Relaxed structures: Pnma SrIn2O4(001) on F-43m BAs(110)

1 cell of SrIn2O4(001) on 2 of BAs(110), with [010] along [1-10]; the film is strained by +3.2% and −2.7% in the plane and −0.2% along its normal. The learned potential PET-MAD placed the film on the substrate, for up to three pairs of terminations. DFT then relaxed up to 6 Å on each side of the interface, with the rest of the substrate held and the rest of the film rigid, and the same atoms of each slab alone.

The interface (28 As, 28 B, 16 In, 32 O and 8 Sr atoms), relaxed in r2SCAN+rVV10:
112
Lattice="3.3803 0 0 0 9.5609 0 0 0 60.48" pbc="T T F"
As 3.377 1.116 7.526
As 3.377 5.897 7.526
B 1.687 2.119 8.053
B 1.687 6.899 8.053
As 1.69 3.611 9.368
B 3.379 4.776 9.352
As 1.69 8.392 9.368
B 3.379 9.556 9.352
As 0.003 1.188 11.054
B 1.693 2.383 11.07
As 0.003 5.969 11.054
B 1.693 7.164 11.07
B 0 0 12.746
As 1.69 3.585 12.746
B 0 4.78 12.746
As 1.69 8.366 12.746
As 0 1.195 14.436
B 1.69 2.39 14.436
As 0 5.976 14.436
B 1.69 7.171 14.436
B 0 0 16.126
As 1.69 3.585 16.126
B 0 4.78 16.126
As 1.69 8.366 16.126
As 0 1.195 17.816
B 1.69 2.39 17.816
As 0 5.976 17.816
B 1.69 7.171 17.816
B 0 0 19.506
As 1.69 3.585 19.506
B 0 4.78 19.506
As 1.69 8.366 19.506
As 0 1.195 21.197
B 1.69 2.39 21.197
As 0 5.976 21.197
B 1.69 7.171 21.197
B 0 0 22.887
As 1.69 3.585 22.887
B 0 4.78 22.887
As 1.69 8.366 22.887
As 0 1.195 24.577
B 1.69 2.39 24.577
As 0 5.976 24.577
B 1.69 7.171 24.577
As 1.69 8.37 26.233
As 1.69 3.595 26.283
B 3.38 4.783 26.279
B 0 9.56 26.259
As 3.38 6.013 27.944
B 1.69 7.179 27.888
As 3.38 1.177 27.963
B 1.69 2.339 27.969
As 1.69 3.697 29.518
As 1.69 8.316 29.542
B 3.38 4.817 29.647
B 3.38 9.543 29.639
O 3.38 0.634 30.943
O 1.69 3.161 31.361
Sr 3.38 7.688 31.916
In 3.38 4.635 32.022
In 1.689 1.22 32.175
O 1.689 6.032 32.588
O 1.689 8.926 33.277
O 3.379 1.674 33.599
O 3.38 4.496 34.205
In 1.689 5.951 34.679
In 3.379 9.34 34.704
Sr 1.689 2.85 35.135
O 3.379 7.271 35.335
O 1.689 0.335 35.928
O 1.69 5.091 36.651
O 3.378 2.488 37.226
Sr 1.69 7.624 37.411
In 1.688 1.202 37.89
In 3.379 4.53 37.911
O 3.38 9.314 38.281
O 3.379 6.444 38.933
O 1.689 4.107 39.372
O 1.689 1.236 40.025
In 1.689 6.021 40.395
In 3.379 9.348 40.415
Sr 3.38 2.926 40.895
O 1.689 8.062 41.08
O 3.379 5.459 41.654
O 3.379 0.678 42.398
O 1.689 3.281 42.972
Sr 3.378 7.706 43.156
In 3.379 4.567 43.637
In 1.689 1.24 43.657
O 1.689 6.017 44.027
O 1.688 8.885 44.68
O 3.379 1.663 45.119
O 3.379 4.535 45.77
In 3.379 9.309 46.141
In 1.689 5.984 46.16
Sr 1.688 2.844 46.641
O 3.379 7.269 46.827
O 1.689 0.309 47.4
O 1.69 5.075 48.106
O 3.378 2.472 48.737
Sr 1.69 7.592 48.913
In 1.688 1.218 49.404
In 0 4.554 49.369
O 0 9.357 49.732
O 0 6.441 50.387
O 1.689 3.966 50.742
O 1.69 1.115 51.712
In 3.377 9.069 51.805
In 1.688 5.914 52.001
Sr 0 2.925 52.186
O 1.687 8.009 52.38
O 3.379 5.128 52.964

The strained slab of Pnma SrIn2O4(001) alone (16 In, 32 O and 8 Sr atoms), relaxed in r2SCAN+rVV10:
56
Lattice="3.3803 0 0 0 9.5609 0 0 0 35.84" pbc="T T F"
O 3.378 0.362 6.981
O 1.687 3.234 7.568
Sr 3.378 7.719 7.753
In 1.688 1.143 7.956
In 3.377 4.299 8.14
O 1.688 5.906 8.24
O 1.688 8.753 9.202
O 3.377 1.666 9.557
O 3.378 4.573 10.211
In 1.688 5.995 10.548
In 3.378 9.335 10.578
Sr 1.687 2.814 11.043
O 3.378 7.252 11.204
O 1.687 0.298 11.832
O 1.688 5.092 12.544
O 3.377 2.49 13.119
Sr 1.688 7.625 13.304
In 1.687 1.204 13.783
In 3.378 4.532 13.804
O 3.378 9.316 14.174
O 3.377 6.446 14.826
O 1.688 4.108 15.264
O 1.687 1.237 15.917
In 1.687 6.022 16.287
In 3.377 9.349 16.308
Sr 3.378 2.928 16.787
O 1.687 8.063 16.973
O 3.378 5.461 17.546
O 3.377 0.68 18.291
O 1.688 3.282 18.864
Sr 3.377 7.708 19.049
In 1.687 1.241 19.55
In 3.377 4.568 19.53
O 1.687 6.019 19.92
O 1.687 8.887 20.573
O 3.377 1.664 21.012
O 3.378 4.537 21.663
In 3.377 9.311 22.033
In 1.687 5.985 22.053
Sr 1.687 2.845 22.534
O 3.377 7.27 22.72
O 1.687 0.311 23.292
O 1.688 5.077 23.999
O 3.376 2.473 24.63
Sr 1.688 7.593 24.806
In 1.687 1.22 25.296
In 3.379 4.556 25.262
O 3.378 9.359 25.625
O 3.379 6.442 26.28
O 1.688 3.968 26.635
O 1.689 1.117 27.604
In 3.376 9.071 27.697
In 1.687 5.916 27.894
Sr 3.379 2.926 28.078
O 1.685 8.011 28.273
O 3.378 5.129 28.857
